Relaxed structures: Fm-3m MgO(100) on Pmn21 Cu2MgSiS4(010)

10 cells of MgO(100) on 2 of Cu2MgSiS4(010), with [011] along [001]; the film is strained by +4.0% and +1.5% in the plane and −1.2% along its normal. The learned potential PET-MAD placed the film on the substrate, for up to three pairs of terminations. DFT then relaxed up to 6 Å on each side of the interface, with the rest of the substrate held and the rest of the film rigid, and the same atoms of each slab alone.

The interface (24 Cu, 102 Mg, 90 O, 48 S and 12 Si atoms), relaxed in r2SCAN+rVV10:
276
Lattice="6.1539 0 0 0 15.0136 0 0 0 50.4" pbc="T T F"
S 0.742 1.722 7
S 0.742 5.784 7.002
S 0.742 9.229 7
S 0.742 13.29 7.002
Cu 2.822 1.859 7.718
Cu 2.821 5.642 7.723
Cu 2.822 9.366 7.718
Cu 2.821 13.149 7.723
S 4.043 7.505 7.908
S 4.043 15.012 7.908
Si 0.052 0 8.036
Si 0.052 7.506 8.036
Mg 0.133 3.753 8.232
Mg 0.133 11.259 8.232
S 3.796 3.752 8.384
S 3.796 11.258 8.384
S 0.677 0.004 10.112
S 0.677 7.51 10.112
Mg 3.14 0.002 10.211
Mg 3.14 7.508 10.211
Si 3.122 3.755 10.423
Si 3.122 11.262 10.423
S 0.988 3.755 10.525
S 0.988 11.262 10.525
Cu 0.01 1.832 11.29
Cu 0.008 5.68 11.288
Cu 0.01 9.339 11.29
Cu 0.008 13.187 11.288
S 3.891 2.024 11.417
S 3.89 5.487 11.416
S 3.891 9.531 11.417
S 3.89 12.994 11.416
S 0.801 1.72 13.461
S 0.801 5.787 13.461
S 0.801 9.226 13.461
S 0.801 13.294 13.461
Cu 3.069 1.895 13.564
Cu 3.069 5.612 13.564
Cu 3.069 9.402 13.564
Cu 3.069 13.119 13.564
S 4.064 0 14.378
S 4.064 7.507 14.378
Si 0.047 0 14.484
Si 0.047 7.507 14.484
Mg 0.06 3.753 14.629
Mg 0.06 11.26 14.629
S 3.762 3.753 14.724
S 3.762 11.26 14.724
S 0.685 0 16.524
S 0.685 7.507 16.524
Mg 3.137 0 16.619
Mg 3.137 7.507 16.619
Si 3.124 3.753 16.764
Si 3.124 11.26 16.764
S 0.987 3.753 16.87
S 0.987 11.26 16.87
Cu 6.146 1.858 17.684
Cu 6.146 5.648 17.684
Cu 6.146 9.365 17.684
Cu 6.146 13.155 17.684
S 3.878 2.034 17.787
S 3.878 5.473 17.787
S 3.878 9.54 17.787
S 3.878 12.98 17.787
S 0.771 5.767 19.848
S 0.771 9.245 19.848
S 0.775 1.725 19.861
Cu 3.045 1.882 19.938
Cu 3.033 5.604 19.924
Cu 3.033 9.408 19.924
Cu 3.045 13.13 19.938
S 0.775 13.287 19.861
S 4.034 7.506 20.674
S 4.035 -0.001 20.772
Si 0.006 7.506 20.825
Si 0.015 -0.001 20.868
Mg 0 3.745 21.065
S 3.691 3.755 21.077
Mg 0 11.267 21.065
S 3.691 11.257 21.076
S 0.685 -0.001 22.925
S 0.656 7.506 22.875
Mg 3.101 7.506 22.911
Mg 3.151 -0.001 23.044
Si 3.087 3.778 23.138
Si 3.087 11.234 23.137
S 0.934 3.74 23.357
S 0.934 11.271 23.357
Cu 5.93 5.595 23.599
Cu 5.93 9.417 23.6
Cu 5.943 1.871 23.734
Cu 5.943 13.14 23.734
S 3.792 5.531 24.095
S 3.792 9.48 24.095
S 3.797 2.076 24.168
S 3.797 12.935 24.168
O 5.361 1.477 26.846
O 2.247 7.5 26.83
O 5.343 7.5 26.816
O 5.361 13.523 26.847
O 2.247 1.474 26.888
Mg 0.731 3 26.914
Mg 3.795 2.988 26.875
O 2.248 4.478 26.869
O 5.354 4.484 26.858
Mg 0.725 5.992 26.907
Mg 3.791 5.982 26.859
Mg 0.725 9.008 26.907
Mg 3.791 9.018 26.86
O 2.248 10.522 26.87
O 5.354 10.516 26.858
Mg 0.731 12 26.914
Mg 3.795 12.012 26.876
O 2.247 13.525 26.888
Mg 0.732 15.007 26.938
Mg 3.793 15.007 26.939
O 3.803 2.989 28.945
Mg 2.262 4.495 28.944
Mg 5.334 4.496 28.941
O 0.719 6.002 28.948
O 3.797 6 28.933
Mg 2.262 7.5 28.934
Mg 5.329 7.5 28.931
O 0.719 8.997 28.948
O 3.797 9 28.933
Mg 2.262 10.505 28.944
Mg 5.334 10.504 28.941
O 3.803 12.01 28.945
Mg 2.258 1.497 28.961
Mg 5.342 1.498 28.958
O 0.719 2.992 28.962
O 0.719 12.008 28.963
Mg 2.258 13.502 28.961
Mg 5.342 13.502 28.958
O 0.716 15.007 28.976
O 3.807 15.007 28.964
O 2.261 1.496 31.022
O 5.335 1.496 31.023
Mg 0.719 2.999 31.024
Mg 3.799 2.997 31.021
O 2.26 4.499 31.014
O 5.333 4.499 31.014
Mg 0.719 6.001 31.016
Mg 3.797 6 31.015
O 2.26 7.5 31.011
O 5.332 7.5 31.011
Mg 0.719 8.998 31.016
Mg 3.797 8.999 31.015
O 2.26 10.501 31.014
O 5.333 10.5 31.014
Mg 0.719 12.001 31.024
Mg 3.799 12.002 31.021
O 2.261 13.504 31.022
O 5.335 13.503 31.023
Mg 0.719 15.007 31.028
Mg 3.799 15.007 31.027
Mg 2.259 1.494 33.088
Mg 5.335 1.494 33.088
O 0.72 2.996 33.088
O 3.797 2.996 33.088
Mg 2.259 4.497 33.088
Mg 5.335 4.497 33.088
O 0.72 5.998 33.088
O 3.797 5.998 33.088
Mg 2.259 7.5 33.088
Mg 5.335 7.5 33.088
O 0.72 9.001 33.088
O 3.797 9.001 33.088
Mg 2.259 10.502 33.088
Mg 5.335 10.502 33.088
O 0.72 12.004 33.088
O 3.797 12.004 33.088
Mg 2.259 13.505 33.088
Mg 5.335 13.505 33.088
O 0.72 15.007 33.088
O 3.797 15.007 33.088
O 2.259 1.494 35.154
O 5.335 1.494 35.154
Mg 0.72 2.996 35.154
Mg 3.797 2.996 35.154
O 2.259 4.497 35.154
O 5.335 4.497 35.154
Mg 0.72 5.998 35.154
Mg 3.797 5.998 35.154
O 2.259 7.5 35.154
O 5.335 7.5 35.154
Mg 0.72 9.001 35.154
Mg 3.797 9.001 35.154
O 2.259 10.502 35.154
O 5.335 10.502 35.154
Mg 0.72 12.004 35.154
Mg 3.797 12.004 35.154
O 2.259 13.505 35.154
O 5.335 13.505 35.154
Mg 0.72 15.007 35.154
Mg 3.797 15.007 35.154
Mg 2.259 1.494 37.221
Mg 5.335 1.494 37.221
O 0.72 2.996 37.221
O 3.797 2.996 37.221
Mg 2.259 4.497 37.221
Mg 5.335 4.497 37.221
O 0.72 5.998 37.221
O 3.797 5.998 37.221
Mg 2.259 7.5 37.221
Mg 5.335 7.5 37.221
O 0.72 9.001 37.221
O 3.797 9.001 37.221
Mg 2.259 10.502 37.221
Mg 5.335 10.502 37.221
O 0.72 12.004 37.221
O 3.797 12.004 37.221
Mg 2.259 13.505 37.221
Mg 5.335 13.505 37.221
O 0.72 15.007 37.221
O 3.797 15.007 37.221
O 2.257 1.494 39.275
O 5.334 1.494 39.275
Mg 0.717 2.995 39.29
Mg 3.793 2.995 39.29
O 2.257 4.496 39.275
O 5.334 4.496 39.275
Mg 0.717 5.998 39.29
Mg 3.793 5.998 39.29
O 2.257 7.499 39.275
O 5.334 7.499 39.275
Mg 0.717 9.001 39.29
Mg 3.793 9.001 39.29
O 2.257 10.502 39.275
O 5.334 10.502 39.275
Mg 0.717 12.004 39.29
Mg 3.793 12.004 39.29
O 2.257 13.505 39.275
O 5.334 13.505 39.275
Mg 0.717 15.006 39.29
Mg 3.793 15.006 39.29
O 0.717 2.995 41.34
O 3.794 2.995 41.34
O 0.717 5.998 41.34
O 3.794 5.998 41.34
O 0.717 9 41.34
O 3.794 9 41.34
O 0.717 12.003 41.34
O 3.794 12.003 41.34
O 0.717 15.006 41.34
O 3.794 15.006 41.34
Mg 2.257 1.495 41.358
Mg 5.334 1.495 41.358
Mg 2.257 4.498 41.358
Mg 5.334 4.498 41.358
Mg 2.257 7.5 41.358
Mg 5.334 7.5 41.358
Mg 2.257 10.503 41.358
Mg 5.334 10.503 41.358
Mg 2.257 13.506 41.358
Mg 5.334 13.506 41.358
O 2.257 1.494 43.438
O 5.334 1.494 43.438
Mg 0.718 2.996 43.415
Mg 3.795 2.996 43.415
O 2.257 4.497 43.438
O 5.334 4.497 43.438
Mg 0.718 5.998 43.415
Mg 3.795 5.998 43.415
O 2.257 7.5 43.438
O 5.334 7.5 43.438
Mg 0.718 9.001 43.415
Mg 3.795 9.001 43.415
O 2.257 10.502 43.438
O 5.334 10.502 43.438
Mg 0.718 12.004 43.415
Mg 3.795 12.004 43.415
O 2.257 13.505 43.438
O 5.334 13.505 43.438
Mg 0.718 15.007 43.415
Mg 3.795 15.007 43.415

The strained slab of Fm-3m MgO(100) alone (90 Mg and 90 O atoms), relaxed in r2SCAN+rVV10:
180
Lattice="6.1539 0 0 0 15.0136 0 0 0 30.24" pbc="T T F"
O 2.233 1.494 6.822
O 5.31 1.494 6.822
O 2.233 4.497 6.822
O 5.31 4.497 6.822
O 2.233 7.5 6.822
O 5.31 7.5 6.822
O 2.233 10.502 6.822
O 5.31 10.502 6.822
O 2.233 13.505 6.822
O 5.31 13.505 6.822
Mg 0.695 2.996 6.866
Mg 3.772 2.996 6.866
Mg 0.695 5.998 6.866
Mg 3.772 5.998 6.866
Mg 0.695 9.001 6.866
Mg 3.772 9.001 6.866
Mg 0.695 12.004 6.866
Mg 3.772 12.004 6.866
Mg 0.695 15.007 6.866
Mg 3.772 15.007 6.866
Mg 2.233 1.494 8.911
Mg 5.31 1.494 8.911
O 0.695 2.996 8.919
O 3.772 2.996 8.919
Mg 2.233 4.497 8.911
Mg 5.31 4.497 8.911
O 0.695 5.998 8.919
O 3.772 5.998 8.919
Mg 2.233 7.5 8.911
Mg 5.31 7.5 8.911
O 0.695 9.001 8.919
O 3.772 9.001 8.919
Mg 2.233 10.502 8.911
Mg 5.311 10.502 8.911
O 0.695 12.004 8.919
O 3.772 12.004 8.919
Mg 2.233 13.505 8.911
Mg 5.31 13.505 8.911
O 0.695 15.007 8.919
O 3.772 15.007 8.919
O 2.234 1.494 10.984
O 5.311 1.494 10.984
Mg 0.695 2.996 10.985
Mg 3.772 2.996 10.985
O 2.234 4.497 10.984
O 5.311 4.497 10.984
Mg 0.695 5.998 10.985
Mg 3.772 5.998 10.985
O 2.234 7.5 10.984
O 5.311 7.5 10.984
Mg 0.695 9.001 10.985
Mg 3.772 9.001 10.985
O 2.234 10.502 10.984
O 5.311 10.502 10.984
Mg 0.695 12.004 10.985
Mg 3.772 12.004 10.985
O 2.234 13.505 10.984
O 5.311 13.505 10.984
Mg 0.695 15.007 10.985
Mg 3.772 15.007 10.985
Mg 2.234 1.494 13.054
Mg 5.311 1.494 13.054
O 0.695 2.996 13.054
O 3.772 2.996 13.054
Mg 2.234 4.497 13.054
Mg 5.311 4.497 13.054
O 0.695 5.998 13.054
O 3.772 5.998 13.054
Mg 2.234 7.5 13.054
Mg 5.311 7.5 13.054
O 0.695 9.001 13.054
O 3.772 9.001 13.054
Mg 2.234 10.502 13.054
Mg 5.311 10.502 13.054
O 0.695 12.004 13.054
O 3.772 12.004 13.054
Mg 2.234 13.505 13.054
Mg 5.311 13.505 13.054
O 0.695 15.007 13.054
O 3.772 15.007 13.054
O 2.234 1.494 15.12
O 5.311 1.494 15.12
Mg 0.695 2.996 15.12
Mg 3.772 2.996 15.12
O 2.234 4.497 15.12
O 5.311 4.497 15.12
Mg 0.695 5.998 15.12
Mg 3.772 5.998 15.12
O 2.234 7.5 15.12
O 5.311 7.5 15.12
Mg 0.695 9.001 15.12
Mg 3.772 9.001 15.12
O 2.234 10.502 15.12
O 5.311 10.502 15.12
Mg 0.695 12.004 15.12
Mg 3.772 12.004 15.12
O 2.234 13.505 15.12
O 5.311 13.505 15.12
Mg 0.695 15.007 15.12
Mg 3.772 15.007 15.12
Mg 2.234 1.494 17.186
Mg 5.311 1.494 17.186
O 0.695 2.996 17.186
O 3.772 2.996 17.186
Mg 2.234 4.497 17.186
Mg 5.311 4.497 17.186
O 0.695 5.998 17.186
O 3.772 5.998 17.186
Mg 2.234 7.5 17.186
Mg 5.311 7.5 17.186
O 0.695 9.001 17.186
O 3.772 9.001 17.186
Mg 2.234 10.502 17.186
Mg 5.311 10.502 17.186
O 0.695 12.004 17.186
O 3.772 12.004 17.186
Mg 2.234 13.505 17.186
Mg 5.311 13.505 17.186
O 0.695 15.007 17.186
O 3.772 15.007 17.186
O 2.232 1.494 19.241
O 5.309 1.494 19.241
O 2.232 4.496 19.241
O 5.309 4.496 19.241
O 2.232 7.499 19.241
O 5.309 7.499 19.241
O 2.232 10.502 19.241
O 5.309 10.502 19.241
O 2.232 13.505 19.241
O 5.309 13.505 19.241
Mg 0.692 2.995 19.256
Mg 3.769 2.995 19.256
Mg 0.692 5.998 19.256
Mg 3.769 5.998 19.256
Mg 0.692 9.001 19.256
Mg 3.769 9.001 19.256
Mg 0.692 12.003 19.256
Mg 3.769 12.003 19.256
Mg 0.692 15.006 19.256
Mg 3.769 15.006 19.256
Mg 2.232 1.495 21.323
Mg 5.309 1.495 21.323
O 0.693 2.995 21.305
O 3.769 2.995 21.305
Mg 2.232 4.498 21.323
Mg 5.309 4.498 21.323
O 0.693 5.998 21.305
O 3.769 5.998 21.305
Mg 2.232 7.5 21.323
Mg 5.309 7.5 21.323
O 0.693 9 21.305
O 3.769 9 21.305
Mg 2.232 10.503 21.323
Mg 5.309 10.503 21.323
O 0.693 12.003 21.305
O 3.769 12.003 21.305
Mg 2.232 13.506 21.323
Mg 5.309 13.506 21.323
O 0.693 15.006 21.305
O 3.769 15.006 21.305
O 2.232 1.494 23.404
O 5.309 1.494 23.404
Mg 0.693 2.996 23.381
Mg 3.77 2.996 23.381
O 2.232 4.497 23.404
O 5.309 4.497 23.404
Mg 0.693 5.998 23.381
Mg 3.77 5.998 23.381
O 2.232 7.499 23.404
O 5.309 7.499 23.404
Mg 0.693 9.001 23.381
Mg 3.77 9.001 23.381
O 2.232 10.502 23.404
O 5.309 10.502 23.404
Mg 0.693 12.004 23.381
Mg 3.77 12.004 23.381
O 2.232 13.505 23.404
O 5.309 13.505 23.404
Mg 0.693 15.006 23.381
Mg 3.77 15.006 23.381
